Relaxed crystal structures

Li2AgF4 (C2/c), relaxed in r2SCAN:
{"group": "C2/c", "cell": {"a": 11.105, "b": 5.766, "c": 4.975, "beta": 106.54}, "sites": [["Li", "4e", 0, 0.1276, 0.25], ["Li", "4e", 0, 0.6174, 0.25], ["Ag", "4c", 0.25, 0.25, 0], ["F", "8f", 0.1025, 0.3749, 0.144], ["F", "8f", 0.1059, 0.123, 0.6622]]}

LiAgMnTe2 (Fdd2), relaxed in r2SCAN:
{"group": "Fdd2", "cell": {"a": 9.228, "b": 9.096, "c": 12.922}, "sites": [["Mn", "8a", 0, 0, 0.996], ["Ag", "8a", 0, 0, 0.2394], ["Li", "8a", 0, 0, 0.4836], ["Te", "16b", 0.2496, 0.0119, 0.1124]]}

LiAgFeF6 (Pc), relaxed in r2SCAN:
{"group": "Pn", "cell": {"a": 4.745, "b": 4.778, "c": 9.675, "beta": 92.56}, "sites": [["Li", "2a", 0, 0.2326, 0], ["Ag", "2a", -0.0059, 0.2524, 0.3298], ["Fe", "2a", -0.0167, 0.2636, 0.6621], ["F", "2a", 0.2835, 0.5201, 0.0276], ["F", "2a", 0.6861, 0.9257, 0.0135], ["F", "2a", 0.3103, 0.5666, 0.3231], ["F", "2a", 0.6816, 0.9349, 0.3152], ["F", "2a", 0.2775, 0.547, 0.6622], ["F", "2a", 0.7068, 0.9848, 0.6438]]}

LiAgCoF6 (Pc), relaxed in r2SCAN:
{"group": "Pn", "cell": {"a": 4.689, "b": 4.709, "c": 9.734, "beta": 92.01}, "sites": [["Li", "2a", 0, 0.2344, 0], ["Ag", "2a", -0.0081, 0.2541, 0.3359], ["Co", "2a", -0.0153, 0.2602, 0.6667], ["F", "2a", 0.2827, 0.5245, 0.0293], ["F", "2a", 0.6873, 0.9324, 0.019], ["F", "2a", 0.3083, 0.5655, 0.3275], ["F", "2a", 0.6798, 0.9384, 0.3234], ["F", "2a", 0.2706, 0.5354, 0.6665], ["F", "2a", 0.7132, 0.9852, 0.6522]]}

LiMn2AgAs2 (P4222), relaxed in r2SCAN:
{"group": "P4_222", "cell": {"a": 6.071, "c": 6.043}, "sites": [["Mn", "2a", 0, 0, 0], ["Mn", "2c", 0, 0.5, 0], ["Ag", "2b", 0.5, 0.5, 0], ["Li", "2d", 0, 0.5, 0.5], ["As", "4n", 0.2363, 0.2363, 0.25]]}

LiMn2AgAs2 (P4/nmm), relaxed in r2SCAN:
{"group": "P4/nmm", "origin": 2, "cell": {"a": 4.156, "c": 12.888}, "sites": [["Ag", "2a", 0.75, 0.25, 0], ["Mn", "4f", 0.75, 0.25, 0.253], ["As", "2c", 0.25, 0.25, 0.1409], ["As", "2c", 0.25, 0.25, 0.6317], ["Li", "2c", 0.25, 0.25, 0.429]]}

LiMn2AgAs2 (P4/nmm), relaxed in r2SCAN:
{"group": "P4/nmm", "origin": 2, "cell": {"a": 4.249, "c": 12.445}, "sites": [["Ag", "2a", 0.75, 0.25, 0], ["Mn", "4f", 0.75, 0.25, 0.2556], ["As", "2c", 0.25, 0.25, 0.1422], ["As", "2c", 0.25, 0.25, 0.6286], ["Li", "2b", 0.75, 0.25, 0.5]]}

LiMn2AgSb2 (P4222), relaxed in r2SCAN:
{"group": "P4_222", "cell": {"a": 6.523, "c": 6.394}, "sites": [["Mn", "2a", 0, 0, 0], ["Mn", "2c", 0, 0.5, 0], ["Li", "2b", 0.5, 0.5, 0], ["Ag", "2d", 0, 0.5, 0.5], ["Sb", "4n", 0.2449, 0.2449, 0.25]]}

Li3MnAgAs2 (I212121), relaxed in r2SCAN:
{"group": "I2_12_12_1", "cell": {"a": 6.06, "b": 6.15, "c": 12.438}, "sites": [["Mn", "4c", 0, 0.25, 0.3733], ["Ag", "4c", 0, 0.25, 0.6251], ["Li", "4c", 0, 0.25, 0.8486], ["Li", "4c", 0, 0.25, 0.1386], ["Li", "4b", 0.25, 0.04, 0], ["As", "4a", 0.2275, 0, 0.25], ["As", "4b", 0.25, 0.4875, 0]]}

LiAgMnTe2 (P-42m), relaxed in r2SCAN:
{"group": "P-42m", "cell": {"a": 6.527, "c": 6.312}, "sites": [["Mn", "2e", 0.5, 0, 0], ["Ag", "2f", 0.5, 0, 0.5], ["Li", "1a", 0, 0, 0], ["Li", "1b", 0.5, 0.5, 0.5], ["Te", "4n", 0.2528, 0.2528, 0.2337]]}

LiAgMnS2 (Fdd2), relaxed in BEEF-vdW:
{"group": "Fdd2", "cell": {"a": 8.592, "b": 8.323, "c": 11.094}, "sites": [["Mn", "8a", 0, 0, 0], ["Li", "8a", 0, 0, 0.2818], ["Ag", "8a", 0, 0, 0.556], ["S", "16b", 0.2197, 0.0037, 0.1394]]}

Li3AgMn2S4 (I-4), relaxed in BEEF-vdW:
{"group": "I-4", "cell": {"a": 5.809, "c": 11.41}, "sites": [["Ag", "2a", 0, 0, 0], ["Mn", "4f", 0, 0.5, 0.9856], ["Li", "4e", 0, 0, 0.2523], ["Li", "2c", 0, 0.5, 0.25], ["S", "8g", 0.2468, 0.2708, 0.1246]]}

LiAgMnS2 (I212121), relaxed in BEEF-vdW:
{"group": "I2_12_12_1", "cell": {"a": 5.997, "b": 5.95, "c": 11.121}, "sites": [["Mn", "4c", 0, 0.25, 0.3603], ["Li", "4c", 0, 0.25, 0.6421], ["Ag", "4c", 0, 0.25, 0.9096], ["S", "4a", 0.2412, 0, 0.25], ["S", "4b", 0.25, 0.5598, 0]]}

LiAgMnS2 (Fdd2), relaxed in r2SCAN:
{"group": "Fdd2", "cell": {"a": 8.447, "b": 8.248, "c": 11.016}, "sites": [["Mn", "8a", 0, 0, 0], ["Li", "8a", 0, 0, 0.2788], ["Ag", "8a", 0, 0, 0.5451], ["S", "16b", 0.2237, 0.0027, 0.1387]]}

LiMn2AgAs2 (P4222), relaxed in HSE06:
{"group": "P4_222", "cell": {"a": 6.179, "c": 6.1}, "sites": [["Mn", "2a", 0, 0, 0], ["Mn", "2c", 0, 0.5, 0], ["Li", "2b", 0.5, 0.5, 0], ["Ag", "2d", 0, 0.5, 0.5], ["As", "4n", 0.245, 0.245, 0.25]]}

LiMn2AgAs2 (P4/nmm), relaxed in HSE06:
{"group": "P4/nmm", "origin": 2, "cell": {"a": 4.339, "c": 12.352}, "sites": [["Ag", "2a", 0.75, 0.25, 0], ["Mn", "4f", 0.75, 0.25, 0.255], ["As", "2c", 0.25, 0.25, 0.1406], ["As", "2c", 0.25, 0.25, 0.6268], ["Li", "2b", 0.75, 0.25, 0.5]]}
